Relaxed structures from a DFT study of interstitial H at the extrinsic stacking fault on (0001) in GaN (P63mc)

They can include metastable forms and reference structures, such as a clean host or a free molecule. Learned potentials proposed many of the starting structures, and made any amorphous part.

A guest at one site (Ga132HN132, charge +1), relaxed in r2SCAN:
265
Lattice="9.551 -5.5143 0 0 11.0286 0 0 0 28.5262" pbc="T T T"
Ga 7.957 -2.759 0.003
Ga 3.181 -0.002 0.003
Ga 6.365 -0.001 0.003
Ga 9.549 -0.001 0.003
Ga 1.589 2.756 0.003
Ga 4.773 2.756 0.004
Ga 7.956 2.756 0.004
Ga 3.181 5.513 0.003
Ga 6.365 5.512 0.004
Ga 9.548 5.513 0.003
Ga 1.589 8.27 0.003
Ga 4.773 8.27 0.003
N 4.776 -2.757 1.951
N 7.959 -2.757 1.951
N 0 0 1.95
N 3.184 0 1.951
N 6.367 0 1.951
N 1.592 2.757 1.951
N 4.775 2.757 1.951
N 7.959 2.757 1.951
N 0 5.514 1.951
N 3.184 5.514 1.951
N 6.367 5.514 1.951
N 1.592 8.271 1.951
Ga 6.368 -3.676 2.591
Ga 1.592 -0.919 2.591
Ga 4.776 -0.919 2.591
Ga 7.959 -0.919 2.591
Ga 0 1.838 2.591
Ga 3.184 1.838 2.591
Ga 6.368 1.838 2.592
Ga 1.592 4.595 2.591
Ga 4.776 4.595 2.592
Ga 7.959 4.595 2.591
Ga 0 7.352 2.591
Ga 3.184 7.352 2.591
N 6.37 -3.675 4.542
N 1.594 -0.918 4.542
N 4.778 -0.918 4.542
N 7.962 -0.918 4.542
N 0.003 1.839 4.542
N 3.186 1.839 4.542
N 6.37 1.84 4.542
N 1.595 4.597 4.542
N 4.778 4.597 4.542
N 7.962 4.597 4.542
N 0.003 7.354 4.542
N 3.186 7.354 4.542
Ga 4.779 -2.756 5.178
Ga 7.962 -2.756 5.178
Ga 0.003 0.001 5.179
Ga 3.186 0.001 5.179
Ga 6.37 0.001 5.179
Ga 1.594 2.759 5.179
Ga 4.778 2.759 5.179
Ga 7.962 2.759 5.179
Ga 0.003 5.516 5.178
Ga 3.187 5.516 5.179
Ga 6.37 5.516 5.179
Ga 1.594 8.273 5.178
N 4.781 -2.754 7.132
N 7.964 -2.755 7.132
N 0.005 0.003 7.133
N 3.189 0.003 7.132
N 6.373 0.003 7.132
N 1.597 2.76 7.132
N 4.781 2.76 7.133
N 7.965 2.76 7.132
N 0.006 5.518 7.132
N 3.189 5.518 7.132
N 6.373 5.517 7.132
N 1.596 8.275 7.132
Ga 6.373 -3.673 7.766
Ga 1.597 -0.916 7.766
Ga 4.781 -0.916 7.765
Ga 7.966 -0.917 7.764
Ga 0.005 1.841 7.766
Ga 3.189 1.841 7.765
Ga 6.374 1.841 7.765
Ga 1.597 4.598 7.765
Ga 4.781 4.599 7.765
Ga 7.964 4.598 7.767
Ga 0.006 7.355 7.766
Ga 3.189 7.357 7.764
N 6.375 -3.672 9.723
N 1.598 -0.915 9.723
N 4.784 -0.914 9.722
N 7.97 -0.917 9.72
N 0.007 1.841 9.723
N 3.191 1.842 9.722
N 6.376 1.842 9.722
N 1.6 4.6 9.722
N 4.783 4.601 9.722
N 7.966 4.599 9.724
N 0.008 7.356 9.723
N 3.191 7.361 9.72
Ga 3.191 0.003 10.348
Ga 6.38 0.002 10.345
Ga 1.598 2.761 10.348
Ga 4.785 2.762 10.346
Ga 3.192 5.524 10.345
Ga 4.784 -2.752 10.352
Ga 7.967 -2.754 10.353
Ga 0.006 0.003 10.351
Ga 7.968 2.761 10.353
Ga 0.009 5.518 10.352
Ga 6.375 5.519 10.353
Ga 1.599 8.276 10.353
N 7.97 -2.753 12.315
N 4.786 -2.749 12.313
N 0.008 0.004 12.315
N 3.193 0.005 12.313
N 6.387 0 12.305
N 1.601 2.763 12.313
N 4.786 2.763 12.31
N 7.969 2.762 12.316
N 0.012 5.519 12.313
N 3.193 5.531 12.305
N 6.376 5.52 12.316
N 1.601 8.279 12.315
Ga 7.968 -4.59 12.948
Ga 3.193 -1.834 12.945
Ga 6.379 -1.835 12.946
Ga 1.596 0.921 12.934
Ga 4.799 0.916 12.915
Ga 7.973 0.923 12.945
Ga 0.008 3.682 12.945
Ga 3.193 3.698 12.915
Ga 6.379 3.683 12.944
Ga 1.6 6.442 12.946
Ga 4.786 6.443 12.945
Ga 0.009 9.195 12.948
N 7.973 -4.59 14.911
N 3.194 -1.834 14.908
N 6.378 -1.834 14.909
N 1.616 0.933 14.916
N 4.811 0.913 14.887
N 7.973 0.922 14.908
N 0.009 3.683 14.908
N 3.197 3.71 14.887
N 6.378 3.682 14.909
N 1.601 6.44 14.909
N 4.786 6.443 14.908
N 0.012 9.199 14.911
Ga 3.248 1.875 15.377
Ga 6.378 -3.671 15.544
Ga 1.606 -0.924 15.544
Ga 4.785 -0.925 15.543
Ga 7.966 -0.914 15.547
Ga 6.392 1.844 15.534
Ga 0.003 1.853 15.544
Ga 1.592 4.606 15.543
Ga 4.793 4.613 15.534
Ga 7.971 4.602 15.547
Ga 0.01 7.359 15.544
Ga 3.192 7.356 15.547
H 2.257 1.303 17.04
N 1.599 -0.916 17.511
N 4.792 -0.938 17.503
N 7.959 -0.923 17.505
N 0.006 1.843 17.511
N 3.068 1.771 17.475
N 6.344 1.827 17.495
N 9.539 1.844 17.501
N 1.584 4.619 17.503
N 4.755 4.58 17.495
N 7.958 4.594 17.504
N 6.366 7.338 17.501
N 3.181 7.354 17.505
Ga 7.946 -2.762 18.155
Ga 3.221 -0.123 18.23
Ga 6.373 -0.013 18.159
Ga 9.534 0.017 18.156
Ga 4.821 2.783 18.159
Ga 7.954 2.759 18.152
Ga 1.504 2.851 18.23
Ga 3.176 5.525 18.159
Ga 6.367 5.508 18.152
Ga 9.545 5.511 18.166
Ga 4.782 8.248 18.156
Ga 1.581 8.262 18.155
N 7.95 -2.764 20.102
N 3.182 -0.017 20.135
N 6.36 -0.007 20.103
N 9.543 -0.002 20.102
N 4.747 2.741 20.077
N 1.577 2.764 20.136
N 7.943 2.752 20.097
N 3.174 5.512 20.103
N 6.355 5.503 20.097
N 9.544 5.51 20.109
N 1.582 8.267 20.102
N 4.769 8.265 20.102
Ga 9.53 -3.685 20.769
Ga 4.784 -0.935 20.775
Ga 7.954 -0.926 20.755
Ga 3.167 1.828 20.763
Ga 6.358 1.827 20.751
Ga 9.539 1.835 20.754
Ga 1.582 4.611 20.775
Ga 4.761 4.592 20.751
Ga 7.948 4.588 20.753
Ga 6.359 7.343 20.754
Ga 3.176 7.351 20.755
Ga 1.574 10.096 20.769
N 9.542 -3.681 22.705
N 4.772 -0.926 22.709
N 7.952 -0.923 22.698
N 3.175 1.833 22.698
N 6.356 1.835 22.691
N 9.542 1.835 22.696
N 1.584 4.595 22.709
N 4.767 4.587 22.691
N 7.951 4.591 22.695
N 3.177 7.349 22.698
N 6.36 7.346 22.696
N 1.583 10.104 22.705
Ga 7.95 2.754 23.346
Ga 6.36 5.508 23.346
Ga 7.949 -2.761 23.351
Ga 3.177 -0.006 23.352
Ga 6.363 -0.003 23.351
Ga 9.541 -0.001 23.353
Ga 1.583 2.754 23.352
Ga 4.767 2.752 23.35
Ga 3.179 5.512 23.351
Ga 9.541 5.509 23.353
Ga 1.584 8.265 23.351
Ga 4.769 8.263 23.353
N 7.953 -2.76 25.293
N 3.179 -0.003 25.293
N 6.363 -0.002 25.293
N 9.545 -0.002 25.294
N 1.587 2.754 25.293
N 4.77 2.754 25.291
N 7.953 2.754 25.29
N 3.18 5.511 25.293
N 6.361 5.51 25.289
N 9.545 5.511 25.294
N 1.586 8.267 25.293
N 4.771 8.267 25.294
Ga 9.545 -3.679 25.941
Ga 4.771 -0.922 25.94
Ga 7.954 -0.922 25.942
Ga 3.179 1.835 25.941
Ga 6.362 1.836 25.941
Ga 9.545 1.836 25.941
Ga 1.587 4.593 25.94
Ga 4.771 4.592 25.941
Ga 7.953 4.592 25.94
Ga 3.179 7.349 25.942
Ga 6.362 7.348 25.941
Ga 1.587 10.106 25.941
N 9.548 -3.678 27.885
N 4.773 -0.921 27.885
N 7.956 -0.921 27.886
N 3.181 1.837 27.885
N 6.365 1.837 27.885
N 9.548 1.837 27.885
N 1.589 4.594 27.885
N 4.773 4.593 27.885
N 7.956 4.593 27.884
N 3.181 7.351 27.886
N 6.365 7.35 27.885
N 1.589 10.108 27.885

A guest at one site (Ga132HN132, charge +1), relaxed in r2SCAN:
265
Lattice="9.551 -5.5143 0 0 11.0286 0 0 0 28.5262" pbc="T T T"
Ga 4.776 -2.755 0.009
Ga 7.96 -2.755 0.009
Ga 0.001 0.002 0.009
Ga 3.184 0.002 0.009
Ga 6.368 0.001 0.008
Ga 1.592 2.759 0.009
Ga 4.776 2.759 0.008
Ga 7.96 2.759 0.009
Ga 0 5.516 0.009
Ga 3.184 5.516 0.008
Ga 6.368 5.516 0.009
Ga 1.592 8.274 0.009
N 9.548 -5.513 1.955
N 4.773 -2.756 1.955
N 7.957 -2.757 1.955
N 3.181 0.001 1.955
N 6.364 0 1.955
N 9.548 0.001 1.955
N 1.589 2.758 1.955
N 4.773 2.758 1.955
N 7.956 2.758 1.955
N 3.181 5.515 1.955
N 6.364 5.515 1.955
N 1.589 8.272 1.955
Ga 6.364 -3.675 2.596
Ga 9.548 -3.676 2.597
Ga 1.589 -0.918 2.597
Ga 4.772 -0.918 2.596
Ga 7.956 -0.918 2.596
Ga 3.181 1.839 2.596
Ga 6.364 1.839 2.596
Ga 9.548 1.839 2.596
Ga 1.589 4.596 2.597
Ga 4.772 4.596 2.596
Ga 7.956 4.596 2.596
Ga 3.181 7.353 2.596
N 9.545 -3.676 4.546
N 4.769 -0.919 4.546
N 7.953 -0.919 4.546
N 3.177 1.838 4.546
N 6.361 1.837 4.546
N 9.545 1.838 4.546
N 1.586 4.595 4.546
N 4.769 4.595 4.546
N 7.953 4.595 4.546
N 3.177 7.352 4.546
N 6.361 7.352 4.546
N 1.586 10.109 4.546
Ga 7.952 -2.757 5.183
Ga 3.177 0 5.183
Ga 6.361 -0.001 5.184
Ga 9.544 0 5.184
Ga 1.585 2.757 5.184
Ga 4.769 2.757 5.183
Ga 7.953 2.756 5.183
Ga 3.177 5.514 5.184
Ga 6.36 5.514 5.183
Ga 9.544 5.514 5.183
Ga 1.585 8.271 5.183
Ga 4.769 8.271 5.183
N 7.949 -2.758 7.136
N 3.174 -0.002 7.136
N 6.358 -0.002 7.136
N 9.541 -0.001 7.136
N 1.582 2.756 7.136
N 4.766 2.756 7.136
N 7.949 2.754 7.135
N 3.174 5.513 7.136
N 6.357 5.514 7.135
N 9.541 5.513 7.136
N 1.582 8.269 7.136
N 4.766 8.27 7.136
Ga 9.541 -3.677 7.769
Ga 4.766 -0.921 7.77
Ga 7.95 -0.921 7.771
Ga 3.174 1.837 7.769
Ga 6.357 1.836 7.769
Ga 9.541 1.836 7.771
Ga 1.582 4.595 7.77
Ga 4.765 4.594 7.77
Ga 7.947 4.593 7.767
Ga 3.174 7.352 7.77
Ga 6.357 7.351 7.771
Ga 1.582 10.107 7.768
N 9.537 -3.679 9.724
N 4.764 -0.922 9.725
N 7.948 -0.922 9.727
N 3.17 1.836 9.725
N 6.354 1.834 9.725
N 9.538 1.836 9.727
N 1.579 4.595 9.726
N 4.762 4.593 9.726
N 7.941 4.59 9.721
N 3.171 7.352 9.726
N 6.355 7.35 9.727
N 1.578 10.107 9.724
Ga 9.532 5.508 10.344
Ga 7.947 -2.76 10.357
Ga 3.171 -0.004 10.351
Ga 6.356 -0.004 10.353
Ga 9.538 -0.002 10.359
Ga 1.578 2.756 10.351
Ga 4.762 2.755 10.353
Ga 7.944 2.753 10.354
Ga 3.17 5.514 10.354
Ga 6.353 5.512 10.355
Ga 1.579 8.27 10.356
Ga 4.763 8.269 10.357
N 7.945 -2.76 12.319
N 3.168 -0.004 12.312
N 6.354 -0.005 12.315
N 9.536 -0.002 12.321
N 1.575 2.754 12.313
N 4.76 2.754 12.316
N 7.94 2.751 12.316
N 3.168 5.515 12.316
N 6.349 5.511 12.317
N 9.521 5.502 12.301
N 1.576 8.27 12.318
N 4.761 8.269 12.319
Ga 6.353 -1.841 12.949
Ga 1.557 0.905 12.913
Ga 4.764 0.913 12.935
Ga 3.167 3.679 12.934
Ga 6.352 3.674 12.945
Ga 9.531 3.669 12.944
Ga 4.76 6.432 12.95
Ga 7.941 6.429 12.947
Ga 3.169 9.187 12.949
Ga 9.535 -1.84 12.951
Ga 7.943 0.915 12.95
Ga 1.577 6.432 12.95
N 6.352 -1.836 14.911
N 9.537 -1.838 14.916
N 1.533 0.89 14.867
N 4.755 0.918 14.908
N 7.935 0.918 14.917
N 3.167 3.67 14.907
N 6.352 3.676 14.912
N 9.526 3.664 14.906
N 1.58 6.43 14.913
N 4.76 6.429 14.915
N 7.939 6.43 14.911
N 3.169 9.188 14.913
Ga 3.112 1.808 15.414
Ga 9.526 -3.678 15.541
Ga 4.76 -0.924 15.546
Ga 7.943 -0.919 15.55
Ga 6.348 1.845 15.534
Ga 9.536 1.83 15.54
Ga 1.577 4.596 15.545
Ga 4.763 4.59 15.533
Ga 7.946 4.594 15.545
Ga 3.171 7.351 15.549
Ga 6.353 7.355 15.54
Ga 1.566 10.09 15.535
N 3.06 1.688 17.397
H 4.076 1.778 17.406
N 6.381 -3.645 17.5
N 4.772 -0.916 17.509
N 7.953 -0.907 17.509
N 0.018 1.841 17.504
N 6.367 1.853 17.517
N 1.607 4.594 17.507
N 7.956 4.598 17.509
N 4.793 4.652 17.506
N 0.005 7.331 17.5
N 3.189 7.355 17.509
N 1.552 10.066 17.496
Ga 4.782 -2.757 18.158
Ga 7.975 -2.741 18.153
Ga 3.135 -0.121 18.169
Ga 0 0.001 18.156
Ga 6.362 -0.003 18.173
Ga 1.587 2.779 18.161
Ga 8.016 2.761 18.158
Ga 0 5.505 18.158
Ga 3.179 5.533 18.17
Ga 6.41 5.585 18.159
Ga 1.586 8.244 18.156
Ga 5.112 3.014 18.342
N 4.784 -2.754 20.106
N 7.972 -2.753 20.102
N 0.006 0.003 20.103
N 3.186 -0.004 20.1
N 6.373 0.005 20.115
N 1.613 2.758 20.095
N 7.968 2.759 20.106
N 0.009 5.513 20.106
N 3.192 5.52 20.114
N 6.375 5.522 20.107
N 1.597 8.272 20.105
N 4.806 2.783 20.167
Ga 6.38 -3.663 20.761
Ga 4.782 -0.92 20.762
Ga 7.97 -0.92 20.759
Ga 0.01 1.839 20.753
Ga 3.187 1.832 20.75
Ga 6.405 1.823 20.798
Ga 1.6 4.599 20.761
Ga 4.78 4.645 20.808
Ga 7.968 4.601 20.762
Ga 0.013 7.35 20.762
Ga 3.189 7.363 20.761
Ga 1.589 10.107 20.763
N 6.376 -3.671 22.703
N 1.598 -0.916 22.702
N 4.782 -0.916 22.703
N 7.966 -0.916 22.702
N 0.01 1.842 22.696
N 3.196 1.841 22.691
N 6.379 1.84 22.722
N 1.599 4.598 22.702
N 4.783 4.607 22.728
N 7.965 4.599 22.703
N 0.007 7.355 22.703
N 3.19 7.357 22.703
Ga 4.782 -2.754 23.355
Ga 7.969 -2.753 23.352
Ga 0.007 0.005 23.353
Ga 3.19 0.003 23.352
Ga 6.375 -0.004 23.361
Ga 1.601 2.759 23.351
Ga 4.782 2.76 23.359
Ga 7.972 2.763 23.363
Ga 0.006 5.516 23.354
Ga 3.183 5.523 23.364
Ga 6.381 5.524 23.365
Ga 1.598 8.275 23.355
N 4.78 -2.755 25.297
N 7.964 -2.755 25.295
N 0.004 0.003 25.295
N 3.187 0.004 25.294
N 6.371 0.001 25.301
N 1.597 2.759 25.293
N 4.779 2.76 25.298
N 7.965 2.761 25.302
N 0.004 5.517 25.296
N 3.186 5.518 25.302
N 6.373 5.518 25.303
N 1.596 8.275 25.297
Ga 6.372 -3.671 25.947
Ga 1.595 -0.916 25.944
Ga 4.778 -0.917 25.946
Ga 7.964 -0.917 25.946
Ga 0.005 1.841 25.944
Ga 3.187 1.84 25.946
Ga 6.371 1.84 25.946
Ga 1.594 4.597 25.946
Ga 4.779 4.599 25.946
Ga 7.965 4.599 25.949
Ga 0.005 7.354 25.947
Ga 3.187 7.357 25.948
N 6.368 -3.674 27.891
N 1.592 -0.917 27.888
N 4.775 -0.917 27.89
N 7.96 -0.918 27.89
N 0.001 1.84 27.888
N 3.184 1.84 27.89
N 6.368 1.84 27.89
N 1.592 4.596 27.89
N 4.776 4.597 27.89
N 7.961 4.597 27.892
N 0.001 7.354 27.891
N 3.184 7.355 27.891
